Relaxed structures from a DFT study of the gas-phase oxygen transfer CoCp(CO) + N2O → CoOCp(CO) + N2

They can include metastable forms and fragments. Learned potentials proposed many of the starting structures.

A free molecule (2 N and 1 O atoms, singlet), relaxed in ωB97X-D3(BJ):
3
pbc="F F F"
N -0.646 -0.43 0.832
N -0.012 -0.008 0.016
O 0.658 0.438 -0.848

A free molecule (6 C, 1 Co, 5 H and 2 O atoms, triplet), relaxed in ωB97X-D3(BJ):
14
pbc="F F F"
Co -0.216 0.868 -0.332
C 1.211 -0.757 -0.253
H 2.012 -0.902 -0.977
C -0.124 -1.259 -0.36
H -0.503 -1.883 -1.171
C -0.864 -0.861 0.796
H -1.906 -1.097 1.005
C -0.019 -0.032 1.566
H -0.29 0.49 2.483
C 1.268 0.031 0.916
H 2.123 0.608 1.264
C -1.008 1.082 -1.942
O -1.506 1.209 -2.953
O -0.179 2.504 -0.042

A free molecule (6 C, 1 Co, 5 H and 2 O atoms, singlet), relaxed in ωB97X-D3(BJ):
14
pbc="F F F"
Co 0.724 0.557 0.268
C -0.839 0.767 -1.083
H -0.972 1.669 -1.679
C -0.089 -0.39 -1.472
H 0.472 -0.508 -2.398
C -0.123 -1.298 -0.394
H 0.384 -2.262 -0.349
C -0.946 -0.732 0.647
H -1.164 -1.198 1.608
C -1.417 0.522 0.204
H -2.037 1.216 0.771
C 1.895 -0.007 1.518
O 2.611 -0.394 2.308
O 1.501 2.058 0.05

A free molecule (2 N atoms, singlet), relaxed in ωB97X-D3(BJ):
2
pbc="F F F"
N 0.543 -0.003 0.051
N -0.543 0.003 -0.051

The products' complex (6 C, 1 Co, 5 H, 2 N and 2 O atoms, triplet), relaxed in ωB97X-D3(BJ):
16
pbc="F F F"
Co 0.072 0.283 -0.787
C 1.103 -1.419 0.013
H 2.079 -1.741 -0.346
C -0.15 -1.836 -0.478
H -0.32 -2.563 -1.273
C -1.177 -1.129 0.248
H -2.251 -1.236 0.092
C -0.553 -0.282 1.187
H -1.049 0.404 1.872
C 0.861 -0.411 1.004
H 1.623 0.144 1.549
C -0.873 0.537 -2.309
O -1.468 0.692 -3.262
N 0.586 3.922 1.492
N 0.573 2.948 1.981
O 0.942 1.688 -0.981

An intermediate (6 C, 1 Co, 5 H, 2 N and 2 O atoms, triplet), relaxed in ωB97X-D3(BJ):
16
pbc="F F F"
Co -0.179 0.418 -0.147
C 0.309 -0.937 1.4
H 0.285 -0.698 2.463
C -0.749 -1.48 0.643
H -1.754 -1.7 1.003
C -0.302 -1.579 -0.712
H -0.906 -1.902 -1.56
C 1.075 -1.192 -0.768
H 1.693 -1.156 -1.664
C 1.446 -0.759 0.52
H 2.418 -0.362 0.813
C 0.252 1.95 0.734
O 0.637 2.778 1.408
N -1.298 3.254 -1.008
N -1.63 2.346 -1.639
O -1.297 1.02 -1.486
